Relaxed structures: Rh(111) on LaAlO3(10−10) (rhombohedral perovskite structure)

The metal film is strained to fit the substrate, and the learned potential PET-MAD placed it. DFT then relaxed the substrate's upper half and the film's two nearest planes, with the rest of the film rigid.

The substrate's slab alone (12 Al, 12 La and 36 O atoms), relaxed in r2SCAN+rVV10:
60
Lattice="-2.028 4.9542 0 -12.1024 -4.9542 0 0 0 28.8657" pbc="T T F"
O -9.143 -3.412 5.501
O -4.887 3.45 5.5
La -1.154 -0.43 6.414
La -9.204 1.975 6.414
O -8.427 -0.256 6.62
O -2.165 1.704 6.619
Al -4.099 -1.662 6.667
Al -12.167 0.79 6.667
O -12.676 -0.862 6.94
O -5.618 -0.837 6.939
O -11.534 -3.302 7.311
O -6.52 1.701 7.312
Al -7.066 -0.016 7.87
Al -1.026 2.49 7.869
La -10.05 -1.262 8.011
La -4.028 1.285 8.011
O -3.108 -1.03 8.05
O -11.018 1.033 8.05
O -7.554 -1.738 8.636
O -2.582 3.373 8.636
O -8.498 0.82 8.993
O -1.46 0.888 8.992
O -12.173 -1.861 9.473
O -5.961 0.223 9.473
La -11.146 -4.558 9.594
Al -2.006 -0.817 9.596
Al -10.082 1.654 9.596
La -7.12 2.866 9.595
O -9.612 -2.408 10.194
O -4.518 2.408 10.194
O -3.479 -0.043 10.491
O -10.587 0.069 10.494
Al -11.102 -1.66 11.062
La -8.02 -0.386 11.054
Al -5.059 0.829 11.061
La -1.965 2.084 11.055
O -7.149 -2.688 11.174
O -2.961 4.336 11.172
O -11.66 -3.364 11.653
O -6.64 1.667 11.655
O -12.55 -0.886 12.015
O -5.559 -0.732 12.016
O -9.996 -1.467 12.608
La -3.063 -1.214 12.643
O -4.128 1.452 12.612
La -11.108 1.19 12.662
Al -6.047 -2.454 12.78
Al -14.113 -0.006 12.777
O -8.612 0.779 13.329
O -1.583 0.82 13.345
O -7.496 -1.64 13.724
O -2.451 3.342 13.705
O -10.95 -4.174 14.03
Al -9.011 -0.808 13.985
Al -2.971 1.696 13.987
O -6.719 2.746 14.034
La -11.962 -2.035 14.239
La -5.934 0.511 14.248
O -10.273 -0.9 15.135
O -3.975 0.978 15.165

The substrate's slab alone (12 Al, 12 La and 36 O atoms), relaxed in r2SCAN+rVV10:
60
Lattice="-2.028 4.9542 0 -12.1024 -4.9542 0 0 0 28.8657" pbc="T T F"
O -9.143 -3.412 5.501
O -4.887 3.45 5.5
La -1.154 -0.43 6.414
La -9.204 1.975 6.414
O -8.427 -0.256 6.62
O -2.165 1.704 6.619
Al -4.099 -1.662 6.667
Al -12.167 0.79 6.667
O -12.676 -0.862 6.94
O -5.618 -0.837 6.939
O -11.534 -3.302 7.311
O -6.52 1.701 7.312
Al -7.066 -0.016 7.87
Al -1.026 2.49 7.869
La -10.05 -1.262 8.011
La -4.028 1.285 8.011
O -3.108 -1.03 8.05
O -11.018 1.033 8.05
O -7.554 -1.738 8.636
O -2.582 3.373 8.636
O -8.498 0.82 8.993
O -1.46 0.888 8.992
O -12.173 -1.861 9.473
O -5.961 0.223 9.473
La -11.146 -4.558 9.594
Al -2.006 -0.817 9.596
Al -10.082 1.654 9.596
La -7.12 2.866 9.595
O -9.612 -2.408 10.194
O -4.518 2.408 10.194
O -3.478 -0.042 10.493
O -10.588 0.069 10.494
Al -11.103 -1.662 11.062
La -8.02 -0.386 11.054
Al -5.059 0.831 11.063
La -1.965 2.083 11.053
O -7.15 -2.687 11.174
O -2.959 4.333 11.174
O -11.653 -3.367 11.652
O -6.646 1.661 11.652
O -12.552 -0.893 12.02
O -5.552 -0.734 12.02
O -9.999 -1.465 12.611
O -4.133 1.465 12.611
La -3.062 -1.208 12.653
La -11.11 1.191 12.652
Al -6.045 -2.458 12.781
Al -14.113 -0.01 12.78
O -8.625 0.779 13.333
O -1.579 0.828 13.333
O -7.489 -1.632 13.72
O -2.461 3.343 13.719
O -10.955 -4.175 14.036
Al -9.012 -0.812 13.984
Al -2.971 1.691 13.984
O -6.715 2.725 14.036
La -11.957 -2.044 14.245
La -5.935 0.505 14.245
O -10.257 -0.946 15.145
O -3.952 0.912 15.144

The strained film alone (48 Rh atoms), relaxed in r2SCAN+rVV10:
48
Lattice="-2.028 4.9542 0 -12.1024 -4.9542 0 0 0 28.8657" pbc="T T F"
Rh -11.561 -4.079 17.216
Rh -7.527 -2.427 17.216
Rh -10.051 -2.015 17.216
Rh -12.575 -1.602 17.216
Rh -3.493 -0.776 17.216
Rh -6.017 -0.363 17.216
Rh -8.541 0.05 17.216
Rh -11.065 0.463 17.216
Rh -1.982 1.288 17.216
Rh -4.507 1.701 17.216
Rh -7.031 2.114 17.216
Rh -2.996 3.765 17.216
Rh -10.179 -3.514 19.423
Rh -12.704 -3.101 19.423
Rh -6.145 -1.863 19.423
Rh -8.669 -1.45 19.423
Rh -11.193 -1.037 19.423
Rh -13.717 -0.624 19.423
Rh -2.111 -0.211 19.423
Rh -4.635 0.202 19.423
Rh -7.159 0.614 19.423
Rh -9.683 1.027 19.423
Rh -3.125 2.266 19.423
Rh -5.649 2.679 19.423
Rh -8.8 -2.947 21.619
Rh -11.324 -2.535 21.619
Rh -4.765 -1.296 21.619
Rh -7.29 -0.883 21.619
Rh -9.814 -0.47 21.619
Rh -12.338 -0.057 21.619
Rh -0.731 0.355 21.619
Rh -3.255 0.768 21.619
Rh -5.779 1.181 21.619
Rh -8.303 1.594 21.619
Rh -1.745 2.832 21.619
Rh -4.269 3.245 21.619
Rh -11.489 -4.048 23.807
Rh -7.455 -2.397 23.807
Rh -9.979 -1.984 23.807
Rh -12.503 -1.571 23.807
Rh -3.421 -0.746 23.807
Rh -5.945 -0.333 23.807
Rh -8.469 0.08 23.807
Rh -10.993 0.493 23.807
Rh -1.911 1.319 23.807
Rh -4.435 1.732 23.807
Rh -6.959 2.144 23.807
Rh -2.925 3.796 23.807
